Relaxed structures: PdCrO4

Films of PdCrO4 were cut with (010) or (100) faces. Each has the bulk's composition, and bare surfaces. Indices refer to the conventional cell of the ordered crystal (Cmmm). On the tetragonal axes of the simpler crystal in which Cr and Pd aren't told apart, (010) is of the type {110} and (100) is of the type {110}. The in-plane lattice was held at the bulk's, and all atoms relaxed.

PdCrO4 (Cmmm), spin-polarized, relaxed in PBEsol (VASP):
{"group": "Cmmm", "cell": {"a": 6.274, "b": 6.331, "c": 2.988}, "sites": [["Cr", "2c", 0, 0.5, 0.5], ["O", "4h", 0.2075, 0, 0.5], ["O", "4i", 0, 0.3152, 0], ["Pd", "2a", 0, 0, 0]]}

The (010) surface of PdCrO4 (Cmmm), 9.5 Å film, spin-polarized, relaxed in r2SCAN (VASP):
18
Lattice="3.0145 0 0 0 6.3272 0 0 0 21.6702" pbc="T T F"
O 0 0 6.535
O 1.507 1.9 7.481
O 1.507 4.428 7.481
Cr 1.507 0 7.562
Pd 0 3.164 7.639
O 0 0 8.849
O 0 3.164 9.683
Pd 0 0 10.835
O 1.507 1.278 10.835
Cr 1.507 3.164 10.835
O 1.507 5.049 10.835
O 0 3.164 11.987
O 0 0 12.822
Pd 0 3.164 14.031
Cr 1.507 0 14.108
O 1.507 1.9 14.189
O 1.507 4.428 14.189
O 0 0 15.136

The (010) surface of PdCrO4 (Cmmm), 9.5 Å film, spin-polarized, relaxed in PBEsol (VASP):
18
Lattice="2.988 0 0 0 6.2742 0 0 0 21.6702" pbc="T T F"
O 0 0 6.569
Cr 1.494 0 7.537
O 1.494 1.86 7.456
O 1.494 4.414 7.456
Pd 0 3.137 7.617
O 0 0 8.85
O 0 3.137 9.702
Pd 0 0 10.835
O 1.494 1.302 10.835
Cr 1.494 3.137 10.835
O 1.494 4.972 10.835
O 0 3.137 11.968
O 0 0 12.82
Cr 1.494 0 14.134
Pd 0 3.137 14.053
O 1.494 1.86 14.215
O 1.494 4.414 14.215
O 0 0 15.101

The (100) surface of PdCrO4 (Cmmm), 9.4 Å film, spin-polarized, relaxed in r2SCAN (VASP):
18
Lattice="6.3274 0 0 0 3.0145 0 0 0 21.8778" pbc="T T F"
O 3.164 1.507 6.462
O 1.159 0 7.567
O 5.169 0 7.567
Pd 3.164 0 7.704
Cr 0 1.507 7.838
O 3.164 1.507 9.04
O 0 1.507 9.528
Pd 0 0 10.939
O 1.97 0 10.939
O 4.358 0 10.939
Cr 3.164 1.507 10.939
O 0 1.507 12.35
O 3.164 1.507 12.838
Cr 0 1.507 14.04
Pd 3.164 0 14.174
O 1.159 0 14.311
O 5.169 0 14.311
O 3.164 1.507 15.416

The (100) surface of PdCrO4 (Cmmm), 9.4 Å film, spin-polarized, relaxed in PBEsol (VASP):
18
Lattice="6.3307 0 0 0 2.988 0 0 0 21.8778" pbc="T T F"
O 3.165 1.494 6.471
O 1.146 0 7.552
O 5.184 0 7.552
Pd 3.165 0 7.715
Cr 0 1.494 7.855
O 3.165 1.494 9.076
O 0 1.494 9.499
Pd 0 0 10.939
O 1.989 0 10.939
O 4.341 0 10.939
Cr 3.165 1.494 10.939
O 0 1.494 12.379
O 3.165 1.494 12.802
Cr 0 1.494 14.022
Pd 3.165 0 14.163
O 1.146 0 14.326
O 5.184 0 14.326
O 3.165 1.494 15.407
